Relaxed structures: amorphous Hf51Si24Y19La6 oxide

A learned potential made each cell by melting and quenching, and DFT then relaxed it at 0 K.

A cell of the glass, with its volume free (Hf18La2O64Si8Y6), relaxed in r2SCAN+rVV10:
98
Lattice="10.6721 0 0 0 10.6721 0 0 0 10.6721" pbc="T T T"
O 6.183 8.792 0.1
Hf 10.571 9.886 0.246
Si 5.71 10.355 0.214
Si 3.01 0.987 0.286
O 1.085 3.215 0.347
O 4.813 5.098 0.389
O 1.479 0.532 0.536
Hf 6.651 3.94 0.485
O 1.711 8.67 0.563
O 4.122 10.515 0.694
O 2.298 5.996 0.92
Hf 8.837 6.856 1.268
O 6.52 0.425 1.391
O 9.812 0.712 1.368
O 3.068 2.07 1.489
O 7.286 5.537 1.504
La 5.313 7.11 1.637
O 10.136 8.432 1.597
O 10.56 5.867 1.76
O 5.41 3.163 1.948
O 7.884 3.077 2.003
Hf 0.783 1.886 2.123
Y 3.336 4.25 2.054
Hf 1.518 7.408 2.165
Hf 8.118 1.139 2.429
O 7.516 7.784 2.6
O 3.358 8.216 2.749
La 4.484 1.117 3.144
O 1.252 3.552 3.081
O 5.157 5.415 3.274
O 9.775 1.869 3.524
Hf 6.617 3.828 3.585
O 2.521 5.765 3.553
O 1.842 1.083 3.685
O 5.203 9.653 3.811
O 8.148 10.081 3.78
O 6.641 1.764 3.936
Si 7.989 8.492 3.965
O 0.951 7.629 4.114
O 3.672 3.221 4.187
Y 0.456 5.176 4.228
Si 3.926 8.733 4.199
O 9.253 7.651 4.544
O 8.398 3.84 4.628
Si 9.383 2.571 4.969
Hf 3.991 5.273 5.013
Hf 1.993 2.46 5.135
O 2.882 9.562 5.114
O 4.328 7.456 5.165
O 7.016 8.225 5.294
O 0.089 3.281 5.449
Si 10.648 7.894 5.381
O 5.727 4.233 5.455
Y 6.897 0.129 5.623
O 8.833 1.408 5.928
O 2.169 4.534 5.882
O 0.105 9.325 6.116
O 0.104 6.47 6.256
O 3.24 1.377 6.427
O 7.535 5.737 6.592
Si 7.36 7.326 6.633
O 5.125 10.034 6.704
Hf 1.922 10.176 6.736
O 0.896 1.23 6.904
O 6.275 1.825 6.899
O 3.962 5.905 7.091
O 2.192 7.865 7.203
Hf 4.302 8.215 7.181
Hf 6.563 3.789 7.251
Hf 1.771 5.806 7.461
O 8.651 7.811 7.509
O 7.718 10.09 7.479
Y 9.65 0.246 7.704
O 6.178 7.676 7.742
Hf 4.694 1.081 7.869
O 8.509 3.598 7.878
O 4.775 3.359 8.202
O 0.369 4.493 8.246
Y 9.177 5.783 8.25
O 3.278 9.803 8.253
Y 1.411 2.598 8.679
O 0.74 9.808 8.879
O 6.537 4.95 9.105
Hf 4.503 5.279 9.059
Hf 7.503 8.881 9.052
O 10.046 1.926 9.192
O 2.551 4.689 9.162
O 0.785 6.785 9.196
O 3.925 7.347 9.227
Hf 2.122 8.343 9.335
O 5.866 0.166 9.367
Si 8.907 3.061 9.383
O 3.256 1.54 9.475
O 8.933 9.982 9.803
O 7.554 2.507 10.055
O 8.478 7.228 10.059
O 9.355 4.467 10.204
Hf 0.805 5.081 10.524

A cell of the glass, with its volume free (Hf17La3O65Si8Y7), relaxed in r2SCAN+rVV10:
100
Lattice="10.8829 0 0 0 10.8829 0 0 0 10.8829" pbc="T T T"
O 0.78 0.178 0.036
Si 1.617 1.594 0.136
O 2.568 4.232 0.141
O 4.545 6.608 0.054
O 3.274 9.097 0.442
O 0.024 5.18 0.649
Hf 8.759 5.21 0.625
O 5.991 9.499 0.823
O 3.12 1.472 0.936
O 7.36 3.461 0.878
Si 2.114 8.116 1.039
O 9.489 9.776 1.129
Hf 4.416 10.764 1.237
O 4.751 3.745 1.262
O 9.499 7.161 1.393
O 7.247 6.321 1.553
O 9.554 1.496 1.732
O 5.851 1.337 1.811
Si 6.117 2.973 1.825
O 1.119 1.943 1.885
O 1.011 8.978 1.893
Y 7.682 10.673 1.895
Hf 0.018 10.857 1.979
La 5.164 7.507 2.052
Hf 2.876 3.126 2.195
O 9.275 4.566 2.394
O 2.656 7.282 2.384
Si 8.239 7.306 2.444
O 1.426 4.247 2.86
O 7.449 8.636 2.886
O 4.1 9.6 2.907
Hf 10.49 2.993 3.024
La 0.296 6.196 3.141
O 6.097 3.394 3.409
O 1.268 10.783 3.642
Hf 2.266 9.072 3.73
O 8.651 2.552 3.803
O 3.412 2.226 3.884
O 8.894 6.84 3.884
O 8.99 10.659 3.893
O 6.217 6.201 3.99
Y 7.939 4.571 4.393
O 0.602 2.211 4.621
O 10.221 4.452 4.647
O 0.847 7.98 4.735
O 6.127 0.66 4.772
Hf 8.072 1.187 5.046
Hf 5.079 2.433 5.064
Y 8.72 8.788 5.086
Hf 1.969 0.891 5.427
O 2.954 9.878 5.375
Si 6.049 6.657 5.508
O 4.483 6.926 5.834
O 6.967 2.917 5.878
O 6.801 8.084 5.923
O 1.735 4.704 6.031
Hf 0.167 3.493 6.225
La 5.023 9.797 6.333
O 3.914 1.317 6.37
O 9.476 2.041 6.404
O 4.698 4.031 6.41
O 6.894 5.603 6.473
O 0.667 10.429 6.462
Hf 3.271 5.568 6.789
O 9.648 7.876 6.797
Hf 0.668 8.416 6.798
O 8.237 10.815 6.756
O 1.316 1.901 7.09
O 9.64 4.665 7.296
O 2.269 7.335 7.335
Si 8.816 1.202 7.639
Hf 6.451 3.772 7.72
O 5.832 0.233 8.004
O 2.983 10.302 8.145
Y 7.459 7.205 8.203
Hf 1.054 0.204 8.425
O 7.771 2.244 8.373
Hf 4.099 1.181 8.537
O 5.496 8.409 8.571
O 3.594 5.581 8.723
O 0.508 9.149 8.73
O 9.931 0.841 8.762
Si 9.94 5.053 8.805
O 4.978 3.038 8.937
O 0.681 4.877 9.03
O 6.461 5.242 9.161
Y 3.362 7.905 9.249
O 9.323 6.442 9.433
O 2.3 1.564 9.491
O 8.078 8.816 9.476
Hf 6.44 10.029 9.667
O 9.139 4.062 9.839
O 4.68 0.19 10.177
Hf 4.626 4.784 10.216
Y 10.088 8.438 10.369
Y 8.989 1.988 10.506
O 7.58 0.452 10.643
O 0.489 2.785 10.582
Si 1.014 4.368 10.563
O 1.478 7.4 10.656

A cell of the glass, with its volume free (Hf18LaO66Si9Y7), relaxed in r2SCAN+rVV10:
101
Lattice="11.0248 0 0 0 11.0248 0 0 0 11.0248" pbc="T T T"
O 8.609 9.691 0.195
Hf 3.508 0.449 0.363
O 10.115 0.909 0.583
O 3.864 7.034 0.617
O 7.995 4.869 0.804
Y 6.045 3.624 0.911
O 4.917 1.764 1.096
O 7.652 1.066 1.196
La 0.559 2.926 1.386
Y 6.785 9.73 1.372
O 1.983 0.867 1.601
O 1.486 5.434 1.628
Y 10.599 9.055 1.739
Hf 7.496 6.597 1.762
Si 9.12 0.86 1.885
O 5.622 5.517 1.977
Si 4.631 6.835 2.062
O 5.853 7.939 2.235
O 4.18 10.594 2.204
O 9.178 7.579 2.323
O 9.226 10.467 2.698
O 9.706 1.991 2.865
Hf 5.483 1.127 2.963
O 6.459 2.89 3.034
O 3.526 6.677 3.212
O 3.036 3.724 3.319
O 1.057 9.605 3.384
Hf 2.506 11.017 3.44
O 6.825 10.83 3.483
O 0.299 4.013 3.587
Hf 1.976 5.383 3.557
O 7.831 5.645 3.616
O 4.064 1.179 4.304
O 1.462 1.532 4.377
Hf 7.116 4.086 4.451
O 0.649 6.888 4.521
Y 9.336 6.967 4.578
O 7.54 8.345 4.552
Hf 10.57 2.511 4.666
Hf 8.439 10.303 4.759
Hf 3.046 2.776 5.099
O 8.721 3.239 5.128
O 10.02 9.035 5.082
O 2.992 9.716 5.118
O 5.034 3.654 5.358
Hf 0.964 8.906 5.445
O 9.698 0.68 5.546
O 2.109 4.526 5.717
O 5.198 8.271 5.897
O 10.07 5.496 5.978
O 2.576 7.398 5.986
Si 6.814 8.456 6.028
Si 3.655 8.6 6.155
O 7.304 9.977 6.394
O 7.034 4.588 6.524
Hf 0.924 5.995 6.471
O 0.033 2.706 6.685
Si 5.83 3.55 6.753
O 1.021 10.485 6.846
O 7.48 7.286 6.931
O 3.012 1.933 7.031
O 6.307 2.067 7.096
Y 9.167 4.072 7.308
O 0.387 7.758 7.341
Hf 10.525 0.795 7.462
O 3.349 9.141 7.669
Hf 2.656 0.14 8.123
O 5.044 3.851 8.157
O 4.866 0.009 8.283
O 9.129 2.092 8.308
O 0.232 5.19 8.265
Y 1.655 3.28 8.384
O 2.922 5.208 8.656
O 1.021 1.211 8.757
O 6.14 8.759 8.764
Hf 5.533 1.873 8.935
O 5.285 6.408 8.902
Hf 7.27 7.066 8.963
O 9.105 8.108 9.035
O 9.61 10.767 9.045
Si 4.457 5.063 9.067
O 8.308 5.232 9.166
Hf 11.008 7.075 9.245
Si 5.912 10.235 9.229
O 7.008 0.362 9.436
O 3.644 1.68 9.713
Y 3.74 8.291 9.721
Si 9.521 9.42 9.932
O 1.829 7.113 9.995
O 2.689 10.207 10.001
Hf 8.651 1.5 10.142
O 6.92 2.762 10.09
O 10.94 8.856 10.53
O 1.629 3.71 10.56
O 4.41 4.544 10.612
Si 9.075 4.825 10.592
O 9.646 3.309 10.657
O 10.233 5.936 10.759
O 5.22 10.052 10.751
Hf 2.463 5.469 10.968
O 7.197 7.394 10.978

A cell of the glass, with its volume free (Hf18La2O64Si8Y6), relaxed in r2SCAN+rVV10:
98
Lattice="10.744 0 0 0 10.744 0 0 0 10.744" pbc="T T T"
Y 8.952 3.506 0.058
O 1.653 9.734 0.243
Si 2.301 3.457 0.386
O 8.005 1.588 0.828
O 3.863 8.778 0.775
Hf 6.027 8.772 0.814
O 5.378 6.685 0.877
O 5.524 10.718 0.916
O 3.403 4.592 1
O 9.758 5.288 0.969
Si 10.444 6.756 0.993
Si 6.458 5.442 1.172
Y 3.233 0.275 1.418
Hf 6.064 1.839 1.402
Hf 3.05 6.801 1.549
O 1.128 6.128 1.611
O 10.264 0.222 1.704
O 1.394 3.317 1.726
O 5.94 3.98 1.689
O 9.433 3.165 2.246
O 7.522 5.91 2.232
O 9.81 7.711 2.172
O 4.21 2.081 2.491
O 7.008 8.891 2.633
Hf 8.904 1.317 2.798
Hf 0.105 4.419 2.758
O 2.179 8.107 2.834
Hf 4.268 4.098 2.929
O 1.962 0.146 3.09
O 6.919 1.406 3.218
O 3.897 6.133 3.241
Y 0.276 9.432 3.167
Hf 8.495 6.795 3.711
O 4.576 8.947 3.656
Si 6.131 8.779 4.009
O 10.141 5.79 4.096
O 9.375 10.63 4.225
O 0.518 3.213 4.397
O 2.971 3.883 4.449
O 5.712 4.165 4.357
O 6.435 7.211 4.422
Hf 3.086 7.856 4.611
La 2.434 1.558 4.675
O 8.884 2.439 4.679
O 1.7 6.191 5.015
O 9.296 8.168 4.963
Y 6.743 2.307 5.228
O 1.335 8.903 5.229
O 6.627 9.589 5.353
Si 10.267 2.534 5.51
O 8.032 5.593 5.529
Si 2.604 4.955 5.6
O 4.728 1.588 5.661
Hf 5.95 5.678 5.684
O 0.405 1.271 6.048
O 3.896 5.893 6.011
Hf 0.12 7.187 5.977
Hf 8.642 9.923 6.016
O 3.754 8.998 6.242
O 8 0.958 6.7
O 10.049 3.354 6.905
O 6.515 4.147 6.947
O 2.046 4.212 6.911
O 2.766 0.831 7.084
Si 4.303 1.371 7.214
O 5.855 7.118 7.237
O 10.163 8.937 7.239
Hf 8.654 4.798 7.293
Hf 1.769 9.581 7.284
O 10.274 5.981 7.371
O 1.644 7.54 7.44
Hf 5.439 9.105 7.383
O 7.583 9.238 7.792
O 5.369 0.346 7.898
O 4.294 2.761 8.024
Y 1.147 2.317 8.167
Y 2.52 5.78 8.518
O 8.077 6.406 8.473
O 0.86 0.097 8.609
O 7.968 3.374 8.765
O 3.118 9.363 8.802
Hf 5.826 3.735 8.885
La 7.59 0.809 8.975
O 4.713 5.412 9.029
Hf 9.099 8.181 8.959
Hf 6.245 6.78 9.238
O 5.431 8.602 9.394
O 1.704 4.092 9.734
O 9.201 10.044 9.82
O 10.346 2.085 9.853
O 5.905 2.256 10.167
Si 2.772 8.78 10.24
O 2.517 7.176 10.252
O 10.444 7.469 10.29
O 6.961 5.055 10.417
Hf 0.042 0.233 10.468
O 7.55 8.005 10.485
O 2.641 1.896 10.741

A cell of the glass, with its volume free (Hf17La3O65Si8Y7), relaxed in r2SCAN+rVV10:
100
Lattice="11.0388 0 0 0 11.0388 0 0 0 11.0388" pbc="T T T"
O 10.049 8.183 0.048
O 1.744 8.611 0.013
O 3.965 10.095 0.126
O 6.898 0.023 0.528
O 1.474 0.078 0.525
O 1.152 3.926 0.455
La 0.658 6.194 0.566
Y 6.171 2.272 0.677
O 4.851 6.239 0.715
Hf 3.625 8.013 0.77
Hf 7.019 5.693 0.893
Hf 0.089 9.645 0.956
Y 0.266 2.082 1.113
O 9.918 0.207 1.222
O 8.881 5.065 1.228
O 5.624 8.632 1.401
O 2.551 6.669 1.822
O 4.273 1.521 1.872
O 5.968 4.222 1.877
Hf 3.078 11.01 1.944
Hf 8.199 0.165 2.219
O 2.876 3.986 2.253
O 7.219 1.829 2.52
O 10.063 3.039 2.512
Hf 4.132 5.422 2.49
O 3.386 9.073 2.505
O 7.954 9.22 2.46
Si 9.631 4.568 2.618
O 6.842 6.747 2.614
O 1.643 1.345 2.743
Si 6.611 8.335 2.676
O 10.825 5.661 2.822
O 0.349 9.283 2.82
Hf 3.272 2.562 3.494
O 8.532 4.672 3.859
O 4.042 6.804 3.989
Y 6.542 3.209 4.084
O 5.982 8.865 4.077
O 3.137 10.957 4.09
O 8.734 0.194 4.221
O 4.496 4.269 4.216
La 0.308 7.311 4.437
Hf 3.91 8.854 4.544
Y 0.665 11.015 4.512
O 4.851 1.803 4.629
O 8.899 7.17 4.649
Si 8.192 5.763 5.033
O 2.133 2.67 5.21
O 1.971 8.816 5.198
O 6.603 5.522 5.31
O 7.874 2.466 5.532
Si 8.759 1.155 5.616
La 8.033 9.145 5.641
Hf 4.569 5.76 5.742
O 10.383 1.322 5.799
O 10.571 9.503 5.802
Hf 3.768 0.756 5.942
O 0.354 4.741 6.024
O 4.13 7.649 6.236
O 4.708 10.08 6.204
Si 1.717 3.871 6.253
O 2.914 4.927 6.411
O 1.796 0.161 6.481
O 8.78 5.473 6.523
O 8.049 0.128 6.727
O 0.457 7.296 6.979
Hf 1.143 9.168 7.076
O 6.823 7.978 7.334
O 4.367 1.991 7.375
Hf 10.498 5.715 7.631
O 1.463 3.133 7.708
Y 0.245 1.274 7.817
O 5.167 5.808 7.804
Hf 4.961 8.628 7.789
O 9.175 1.866 8.2
Y 7.368 5.898 8.196
O 2.914 9.166 8.241
O 9.238 7.197 8.721
O 0.586 10.305 8.795
Y 7.463 0.647 8.856
O 9.08 4.436 8.868
O 5.743 10.176 8.886
Si 4.195 2.1 8.957
O 0.445 5.381 9.267
O 2.856 1.235 9.405
Si 9.301 2.937 9.435
O 3.828 3.629 9.477
Hf 1.732 3.946 9.642
O 5.591 1.727 9.653
Hf 4.556 5.652 9.714
O 8.25 9.632 9.698
O 10.898 2.564 9.829
O 4.805 7.827 9.781
Hf 2.415 10.311 9.804
Si 8.85 8.137 9.979
O 6.453 4.954 10.105
O 2.655 5.78 10.171
O 8.2 2.365 10.488
Hf 6.277 9.381 10.648
O 7.489 7.488 10.699

A cell of the glass, with its volume free (Hf18La2O66Si9Y6), relaxed in r2SCAN+rVV10:
101
Lattice="10.911 0 0 0 10.911 0 0 0 10.911" pbc="T T T"
O 5.812 8.031 0.04
O 0.562 8.911 0.102
O 1.158 3.994 0.302
Hf 4.587 2.85 0.36
O 1.219 0.602 0.523
Hf 7.558 9.08 0.568
Hf 2.222 5.701 0.706
O 9.15 7.775 0.743
O 3.512 7.292 0.807
Hf 5.349 6.154 0.932
Hf 8.362 4.791 1.051
O 3.658 10.333 1.174
O 5.66 1.339 1.339
Si 10.64 8.091 1.295
Si 2.551 0.568 1.46
Hf 7.893 1.418 1.464
O 9.78 1.728 1.547
O 3.053 2.081 1.567
O 0.687 6.837 1.57
O 5.404 4.178 1.662
O 8.652 10.242 1.938
O 9.981 5.006 2.189
O 7.146 6.032 2.202
O 6.244 9.193 2.204
La 0.531 2.785 2.326
O 7.773 3.328 2.478
O 2.024 4.904 2.732
O 10.603 8.838 2.742
Hf 5.375 10.879 2.831
O 1.841 0.275 2.904
O 4.818 6.352 3.066
Si 9.348 9.757 3.338
O 7.05 0.778 3.409
Hf 6.41 4.369 3.53
Hf 0.323 5.82 3.515
Y 6.514 7.63 3.911
O 1.967 7.098 4.061
O 4.074 0.974 4.187
O 8.436 8.698 4.217
O 9.753 0.024 4.341
Si 2.457 0.785 4.32
Hf 3.406 5.587 4.252
O 4.554 3.936 4.382
O 10.612 4.002 4.475
O 5.195 9.405 4.649
O 1.751 2.193 4.682
O 7.185 5.731 4.8
O 6.986 3.099 5.248
Y 8.104 1.109 5.331
O 10.58 6.656 5.388
O 2.067 10.559 5.371
O 1.724 4.888 5.592
Y 2.597 8.365 5.619
Y 4.965 2.458 5.89
O 3.999 6.611 5.925
Hf 0.593 3.062 6.093
Si 5.414 9.893 6.212
O 6.03 0.513 6.33
Y 8.369 4.62 6.31
O 9.549 2.479 6.436
Si 0.651 5.847 6.401
La 9.22 8.516 6.584
O 3.936 9.766 6.9
O 6.548 9.046 6.992
O 0.733 1.244 7.233
O 3.361 1.597 7.248
O 1.661 6.776 7.239
O 1.051 9.14 7.186
O 8.676 10.685 7.181
O 10.63 4.834 7.274
O 8.13 6.607 7.301
Hf 2.225 10.823 7.445
O 4.33 3.861 7.616
O 1.812 3.688 8.018
Y 3.606 5.902 8.02
Hf 9.796 1.243 8.158
Si 3.216 2.853 8.305
O 7.729 4.23 8.396
O 7.739 1.589 8.587
O 10.196 7.525 8.672
Hf 7.015 10.433 8.679
Hf 1.173 7.996 8.902
O 3.349 7.858 8.994
Hf 8.371 6.603 9.24
O 10.262 2.662 9.374
Si 7.303 2.996 9.356
O 7.817 8.658 9.391
O 2.033 10.063 9.439
O 5.182 10.224 9.355
Hf 0.271 4.341 9.49
O 10.385 10.709 9.463
O 5.742 2.821 9.658
O 1.513 6.123 9.734
O 3.206 2.317 9.797
O 9.595 5.307 10.269
Si 0.719 10.441 10.382
Hf 4.134 8.962 10.483
O 7.017 5.796 10.595
O 7.525 0 10.704
O 3.965 4.959 10.719
O 7.948 3.024 10.875
